Relaxed structures: P63/mmc AlTi4N3(0001) on F-43m InP(110)

16 cells of AlTi4N3(0001) on 5 of InP(110), with [11-20] along [001]; the film is strained by +0.9% and −1.2% in the plane and +0.2% along its normal. The learned potential PET-MAD placed the film on the substrate, for up to three pairs of terminations. DFT then relaxed up to 6 Å on each side of the interface, with the rest of the substrate held and the rest of the film rigid, and the same atoms of each slab alone.

The interface (16 Al, 55 In, 48 N, 55 P and 64 Ti atoms), relaxed in r2SCAN+rVV10:
238
Lattice="0 5.886 0 -20.8102 0 0 0 0 46.08" pbc="T T F"
P -18.731 4.235 6.673
P -14.569 4.235 6.673
P -10.407 4.235 6.673
P -6.245 4.235 6.673
P -2.083 4.235 6.673
In -16.651 5.468 7.334
In -12.489 5.468 7.334
In -8.327 5.468 7.334
In -4.165 5.468 7.334
In -0.003 5.468 7.334
In -18.727 2.93 8.894
In -14.565 2.93 8.894
In -10.403 2.93 8.894
In -6.24 2.93 8.894
In -2.079 2.93 8.894
P -16.646 1.466 8.994
P -12.484 1.466 8.994
P -8.322 1.466 8.994
P -4.16 1.466 8.994
P 0.002 1.466 8.994
P -18.728 4.383 11.027
P -14.566 4.383 11.027
P -10.404 4.383 11.027
P -6.242 4.383 11.027
P -2.08 4.383 11.027
In -16.646 5.865 11.087
In -12.484 5.865 11.087
In -8.322 5.865 11.087
In -4.16 5.865 11.087
In 0.002 5.865 11.087
P -16.648 1.472 13.134
P -12.486 1.472 13.134
P -8.324 1.472 13.134
P -4.162 1.472 13.134
P 0 1.472 13.134
In -18.729 2.943 13.134
In -14.567 2.943 13.134
In -10.405 2.943 13.134
In -6.243 2.943 13.134
In -2.081 2.943 13.134
In -16.648 0 15.215
In -12.486 0 15.215
In -8.324 0 15.215
In -4.162 0 15.215
In 0 0 15.215
P -18.729 4.415 15.215
P -14.567 4.415 15.215
P -10.405 4.415 15.215
P -6.243 4.415 15.215
P -2.081 4.415 15.215
P -16.648 1.472 17.296
P -12.486 1.472 17.296
P -8.324 1.472 17.296
P -4.162 1.472 17.296
P 0 1.472 17.296
In -18.729 2.943 17.296
In -14.567 2.943 17.296
In -10.405 2.943 17.296
In -6.243 2.943 17.296
In -2.081 2.943 17.296
In -16.648 0 19.377
In -12.486 0 19.377
In -8.324 0 19.377
In -4.162 0 19.377
In 0 0 19.377
P -18.729 4.415 19.377
P -14.567 4.415 19.377
P -10.405 4.415 19.377
P -6.243 4.415 19.377
P -2.081 4.415 19.377
P -16.648 1.472 21.458
P -12.486 1.472 21.458
P -8.324 1.472 21.458
P -4.162 1.472 21.458
P 0 1.472 21.458
In -18.729 2.943 21.458
In -14.567 2.943 21.458
In -10.405 2.943 21.458
In -6.243 2.943 21.458
In -2.081 2.943 21.458
In -8.3 5.77 23.425
In -0.004 0.007 23.526
P -10.438 4.431 23.527
In -12.549 5.847 23.486
In -4.136 5.811 23.463
In -16.659 0.035 23.559
P -6.216 4.348 23.589
P -18.736 4.432 23.58
P -14.618 4.396 23.591
P -2.05 4.388 23.559
P -8.343 1.374 25.412
P -4.115 1.423 25.474
P -12.52 1.518 25.461
In -10.375 2.878 25.525
P -0.027 1.497 25.59
P -16.64 1.591 25.602
In -6.247 2.796 25.641
In -18.774 3.025 25.734
In -2.112 2.984 25.706
In -14.52 3.078 25.816
In -0.236 0.234 27.732
In -4.272 0.381 27.729
In -8.681 0.521 27.736
In -12.215 0.578 27.735
In -17.065 0.455 27.768
P -2.191 4.142 28.026
P -10.131 2.994 28.109
P -14.158 4.142 28.147
P -18.999 4.184 28.056
P -6.209 2.999 28.19
Ti -8.011 2.83 29.937
Ti -0.18 4.283 29.923
Ti -10.601 1.371 29.983
Ti -5.425 1.387 30.021
Ti -18.418 2.804 30.003
Ti -13.23 2.806 30.011
Ti -2.738 2.813 29.995
Ti -15.792 4.306 29.983
Ti -10.572 4.325 30.006
Ti -5.407 4.324 30.002
Ti -18.456 5.759 30.019
Ti -2.757 5.755 29.997
Ti -15.827 1.389 30.087
Ti -13.249 5.743 30.068
Ti -0.202 1.385 30.169
Ti -8.013 5.759 30.193
N -7.139 1.38 31.15
N -4.518 2.847 31.111
N -17.564 4.289 31.136
N -12.334 4.279 31.114
N -14.966 5.764 31.146
N -17.525 1.329 31.166
N -12.325 1.34 31.172
N -1.928 1.34 31.168
N -14.922 2.848 31.158
N -9.755 2.841 31.172
N -20.11 2.859 31.163
N -7.107 4.277 31.155
N -1.928 4.285 31.167
N -20.156 5.762 31.18
N -9.737 5.796 31.174
N -4.498 5.79 31.158
Ti -3.632 1.365 32.348
Ti -19.24 1.366 32.379
Ti -14.069 1.352 32.376
Ti -8.859 1.378 32.383
Ti -16.658 2.823 32.366
Ti -11.472 2.836 32.364
Ti -6.262 2.831 32.36
Ti -1.046 2.833 32.381
Ti -19.276 4.298 32.367
Ti -14.068 4.296 32.372
Ti -8.855 4.298 32.382
Ti -3.661 4.302 32.359
Ti -16.655 5.755 32.369
Ti -11.442 5.761 32.356
Ti -6.237 5.778 32.383
Ti -1.058 5.753 32.382
N -15.799 1.355 33.632
N -10.596 1.358 33.624
N -5.383 1.36 33.627
N -0.185 1.355 33.638
N -18.395 2.831 33.628
N -13.193 2.824 33.627
N -7.987 2.832 33.636
N -2.789 2.832 33.628
N -15.794 4.296 33.632
N -10.597 4.295 33.632
N -5.382 4.302 33.625
N -0.183 4.298 33.638
N -18.395 5.771 33.631
N -13.193 5.77 33.629
N -7.987 5.776 33.635
N -2.79 5.772 33.623
Ti -17.529 1.357 34.877
Ti -12.326 1.357 34.877
Ti -7.123 1.357 34.877
Ti -1.921 1.357 34.877
Ti -20.13 2.829 34.877
Ti -14.927 2.829 34.877
Ti -9.725 2.829 34.877
Ti -4.522 2.829 34.877
Ti -17.529 4.3 34.877
Ti -12.326 4.3 34.877
Ti -7.123 4.3 34.877
Ti -1.921 4.3 34.877
Ti -20.13 5.772 34.877
Ti -14.927 5.772 34.877
Ti -9.725 5.772 34.877
Ti -4.522 5.772 34.877
N -19.255 1.357 36.074
N -14.052 1.357 36.074
N -8.85 1.357 36.074
N -3.647 1.357 36.074
N -16.653 2.829 36.074
N -11.451 2.829 36.074
N -6.248 2.829 36.074
N -1.046 2.829 36.074
N -19.255 4.3 36.074
N -14.052 4.3 36.074
N -8.85 4.3 36.074
N -3.647 4.3 36.074
N -16.653 5.772 36.074
N -11.451 5.772 36.074
N -6.248 5.772 36.074
N -1.046 5.772 36.074
Ti -15.781 1.356 37.228
Ti -10.579 1.356 37.228
Ti -5.376 1.356 37.228
Ti -0.174 1.356 37.228
Ti -18.383 2.828 37.228
Ti -13.18 2.828 37.228
Ti -7.978 2.828 37.228
Ti -2.775 2.828 37.228
Ti -15.781 4.299 37.228
Ti -10.579 4.299 37.228
Ti -5.376 4.299 37.228
Ti -0.174 4.299 37.228
Ti -18.383 5.771 37.228
Ti -13.18 5.771 37.228
Ti -7.978 5.771 37.228
Ti -2.775 5.771 37.228
Al -17.49 1.352 39.45
Al -12.287 1.352 39.45
Al -7.085 1.352 39.45
Al -1.882 1.352 39.45
Al -20.091 2.823 39.45
Al -14.889 2.823 39.45
Al -9.686 2.823 39.45
Al -4.483 2.823 39.45
Al -17.49 4.295 39.45
Al -12.287 4.295 39.45
Al -7.085 4.295 39.45
Al -1.882 4.295 39.45
Al -20.091 5.766 39.45
Al -14.889 5.766 39.45
Al -9.686 5.766 39.45
Al -4.483 5.766 39.45

The strained slab of P63/mmc AlTi4N3(0001) alone (16 Al, 48 N and 64 Ti atoms), relaxed in r2SCAN+rVV10:
128
Lattice="0 5.886 0 -20.8102 0 0 0 0 23.04" pbc="T T F"
Ti -15.803 1.348 6.832
Ti -10.6 1.348 6.832
Ti -5.397 1.348 6.832
Ti -0.195 1.348 6.832
Ti -18.404 2.819 6.832
Ti -13.201 2.819 6.832
Ti -7.999 2.819 6.832
Ti -2.796 2.819 6.832
Ti -15.803 4.291 6.832
Ti -10.6 4.291 6.832
Ti -5.397 4.291 6.832
Ti -0.195 4.291 6.832
Ti -18.404 5.762 6.832
Ti -13.201 5.762 6.832
Ti -7.999 5.762 6.832
Ti -2.796 5.762 6.832
N -17.534 1.348 7.946
N -12.331 1.348 7.946
N -7.129 1.348 7.946
N -1.927 1.348 7.946
N -20.136 2.819 7.946
N -14.933 2.819 7.946
N -9.73 2.819 7.946
N -4.528 2.819 7.946
N -17.534 4.291 7.946
N -12.332 4.291 7.946
N -7.129 4.291 7.946
N -1.927 4.291 7.946
N -20.136 5.762 7.946
N -14.933 5.762 7.946
N -9.73 5.762 7.946
N -4.528 5.762 7.946
Ti -19.263 1.348 9.155
Ti -14.06 1.348 9.155
Ti -8.857 1.348 9.155
Ti -3.655 1.348 9.155
Ti -16.661 2.819 9.155
Ti -11.459 2.819 9.155
Ti -6.256 2.819 9.155
Ti -1.054 2.819 9.155
Ti -19.263 4.291 9.155
Ti -14.06 4.291 9.155
Ti -8.857 4.291 9.155
Ti -3.655 4.291 9.155
Ti -16.661 5.762 9.155
Ti -11.459 5.762 9.155
Ti -6.256 5.762 9.155
Ti -1.054 5.762 9.155
N -15.794 1.348 10.422
N -10.591 1.348 10.422
N -5.389 1.348 10.422
N -0.186 1.348 10.422
N -18.395 2.819 10.422
N -13.193 2.819 10.422
N -7.99 2.819 10.422
N -2.787 2.819 10.422
N -15.794 4.291 10.422
N -10.591 4.291 10.422
N -5.389 4.291 10.422
N -0.186 4.291 10.422
N -18.395 5.762 10.422
N -13.193 5.762 10.422
N -7.99 5.762 10.422
N -2.787 5.762 10.422
Ti -17.529 1.348 11.663
Ti -12.326 1.348 11.663
Ti -7.124 1.348 11.663
Ti -1.921 1.348 11.663
Ti -20.13 2.819 11.663
Ti -14.928 2.819 11.663
Ti -9.725 2.819 11.663
Ti -4.523 2.819 11.663
Ti -17.529 4.291 11.663
Ti -12.326 4.291 11.663
Ti -7.124 4.291 11.663
Ti -1.921 4.291 11.663
Ti -20.13 5.762 11.663
Ti -14.928 5.762 11.663
Ti -9.725 5.762 11.663
Ti -4.523 5.762 11.663
N -19.255 1.348 12.861
N -14.053 1.348 12.861
N -8.85 1.348 12.861
N -3.647 1.348 12.861
N -16.654 2.819 12.861
N -11.451 2.819 12.861
N -6.249 2.819 12.861
N -1.046 2.819 12.861
N -19.255 4.291 12.861
N -14.053 4.291 12.861
N -8.85 4.291 12.861
N -3.647 4.291 12.861
N -16.654 5.762 12.861
N -11.451 5.762 12.861
N -6.249 5.762 12.861
N -1.046 5.762 12.861
Ti -15.782 1.347 14.014
Ti -10.579 1.347 14.014
Ti -5.377 1.347 14.014
Ti -0.174 1.347 14.014
Ti -18.383 2.818 14.014
Ti -13.181 2.818 14.014
Ti -7.978 2.818 14.014
Ti -2.776 2.818 14.014
Ti -15.782 4.29 14.014
Ti -10.579 4.29 14.014
Ti -5.377 4.29 14.014
Ti -0.174 4.29 14.014
Ti -18.383 5.761 14.014
Ti -13.181 5.761 14.014
Ti -7.978 5.761 14.014
Ti -2.776 5.761 14.014
Al -17.49 1.342 16.237
Al -12.288 1.342 16.237
Al -7.085 1.342 16.237
Al -1.883 1.342 16.237
Al -20.091 2.814 16.237
Al -14.889 2.814 16.237
Al -9.686 2.814 16.237
Al -4.484 2.814 16.237
Al -17.49 4.285 16.237
Al -12.288 4.285 16.237
Al -7.085 4.285 16.237
Al -1.883 4.285 16.237
Al -20.091 5.757 16.237
Al -14.889 5.757 16.237
Al -9.686 5.757 16.237
Al -4.484 5.757 16.237
